Relaxed surfaces of TeSrBa2O6 (R-3)

Miller indices refer to the conventional cell with roughly a = 6.0 Å, c = 14.9 Å. A slab's termination, or an adsorbate's site, needn't be the most stable one. Unless it was free, the lattice is the bulk crystal's, which may come from another functional.

A (01-12) slab (6 Ba, 18 O, 3 Sr and 3 Te atoms), relaxed in r2SCAN+rVV10 with the first 10 atoms held:
30
Lattice="6.0269 0 0 0 6.0862 0 0 0 26.9552" pbc="T T F"
O 6.025 0.28 12.182
Ba 2.969 0 12.406
Ba 6.012 3.043 12.428
O 2.956 2.763 12.652
O 1.742 4.525 14.343
O 4.449 4.245 14.379
Sr 5.967 0 14.558
Te 2.954 3.043 14.558
O 1.459 1.841 14.738
O 4.166 1.561 14.773
O 3.415 3.524 7.906
Ba 5.848 3.169 8.258
Ba 3.094 5.941 8.272
O 5.934 5.884 8.341
O 1.499 1.192 10.099
O 4.807 1.53 10.13
Sr 2.97 3.035 10.228
Te 6.008 0.03 10.263
O 1.176 4.601 10.415
O 4.506 4.907 10.472
O 2.954 3.303 16.522
Ba 5.917 3.025 16.716
O 5.983 5.79 16.816
Ba 2.924 6.083 16.753
O 1.245 1.346 18.615
O 4.631 1.366 18.592
Te 5.942 6.067 18.648
O 4.568 4.816 18.942
Sr 2.921 3.072 19.044
O 1.237 4.786 19.022

A (01-12) slab (10 Ba, 30 O, 5 Sr and 5 Te atoms), relaxed in r2SCAN+rVV10 with the first 20 atoms held:
50
Lattice="6.0269 0 0 0 6.0862 0 0 0 35.5197" pbc="T T F"
O 1.742 4.525 14.343
O 4.449 4.245 14.379
Sr 5.967 0 14.558
Te 2.954 3.043 14.558
O 1.459 1.841 14.738
O 4.166 1.561 14.773
O 2.952 3.323 16.465
Ba 2.939 0 16.71
Ba 5.923 3.043 16.689
O 5.909 5.806 16.934
O 4.695 1.482 18.626
O 1.376 1.202 18.661
Te 5.908 0 18.84
Sr 2.894 3.043 18.84
O 4.412 4.884 19.02
O 1.093 4.604 19.055
O 5.906 0.28 20.747
Ba 2.85 0 20.971
Ba 5.893 3.043 20.992
O 2.836 2.763 21.216
O 3.448 3.485 7.906
Ba 5.877 3.135 8.251
Ba 3.126 5.911 8.259
O 5.914 5.896 8.335
O 1.559 1.124 10.085
O 4.879 1.551 10.186
Sr 2.989 3.014 10.223
Te 0.006 0.006 10.258
O 1.15 4.533 10.358
O 4.492 4.93 10.481
O 0.092 0.206 12.179
Ba 2.965 0.008 12.429
Ba 6.004 3.044 12.435
O 2.951 2.77 12.646
O 1.663 4.538 22.948
O 4.355 4.174 23.005
Sr 5.837 6.068 23.051
Te 2.824 3.01 23.157
O 3.99 1.486 23.339
O 1.285 1.858 23.28
O 2.812 3.233 25.109
Ba 5.788 3.005 25.296
O 5.863 5.816 25.342
Ba 2.792 6.038 25.319
O 1.122 1.302 27.207
O 4.503 1.331 27.179
Te 5.813 6.035 27.183
O 4.437 4.771 27.436
O 1.095 4.731 27.533
Sr 2.791 3.027 27.616
